Relaxed crystal structures

CdGaSbSe (Pca21), relaxed in r2SCAN+rVV10:
{"group": "Pca2_1", "cell": {"a": 7.462, "b": 8.575, "c": 7.084}, "sites": [["Ga", "4a", 0.0732, 0.1234, 0], ["Cd", "4a", 0.0915, 0.6349, 0.0348], ["Sb", "4a", 0.0965, 0.122, 0.3711], ["Se", "4a", 0.07, 0.6277, 0.4116]]}
